Relaxed structures from a DFT study of gaseous Se(SiMe3)Cl; name: chloro(trimethylsilyl)selenium

They can include metastable forms and fragments. An ion may have rearranged or come apart. Learned potentials proposed many of the starting structures.

The neutral form of Se(SiMe3)Cl (3 C, 1 Cl, 9 H, 1 Se and 1 Si atoms, singlet), relaxed in ωB97X-D3(BJ):
15
pbc="F F F"
Se -1.627 -0.674 -1.748
C -0.093 -1.271 1.211
Si -0.183 0.036 -0.111
C -0.978 1.61 0.504
C 1.485 0.343 -0.878
H 0.623 -0.974 1.996
H 0.243 -2.228 0.785
H -1.077 -1.428 1.677
H -0.363 2.048 1.307
H -1.982 1.42 0.914
H -1.065 2.358 -0.3
H 1.862 -0.571 -1.361
H 1.429 1.135 -1.64
H 2.211 0.65 -0.107
Cl -0.485 -2.452 -2.251

The cation of Se(SiMe3)Cl (3 C, 1 Cl, 9 H, 1 Se and 1 Si atoms, charge +1, doublet), relaxed in ωB97X-D3(BJ):
15
pbc="F F F"
Se 1.029 -1.932 -1.114
C -1.002 0.743 -1.275
Si 0.119 0.038 0.01
C 1.689 0.96 0.32
C -0.703 -0.694 1.491
H -1.82 0.054 -1.534
H -0.463 1.028 -2.191
H -1.458 1.658 -0.859
H 2.21 1.229 -0.613
H 2.379 0.405 0.974
H 1.437 1.902 0.836
H 0.007 -1.223 2.145
H -1.522 -1.375 1.216
H -1.142 0.133 2.076
Cl -0.76 -2.926 -1.482

The anion of Se(SiMe3)Cl (3 C, 1 Cl, 9 H, 1 Se and 1 Si atoms, charge -1, doublet), relaxed in ωB97X-D3(BJ):
15
pbc="F F F"
Se -1.771 -0.598 -1.782
C -0.151 -1.251 1.165
Si -0.299 0.014 -0.212
C -0.921 1.623 0.566
C 1.404 0.36 -0.919
H 0.589 -0.933 1.92
H 0.159 -2.214 0.733
H -1.125 -1.392 1.662
H -0.225 1.968 1.352
H -1.914 1.479 1.023
H -1.007 2.417 -0.193
H 1.77 -0.545 -1.428
H 1.354 1.177 -1.657
H 2.115 0.645 -0.123
Cl 0.02 -2.751 -2.106
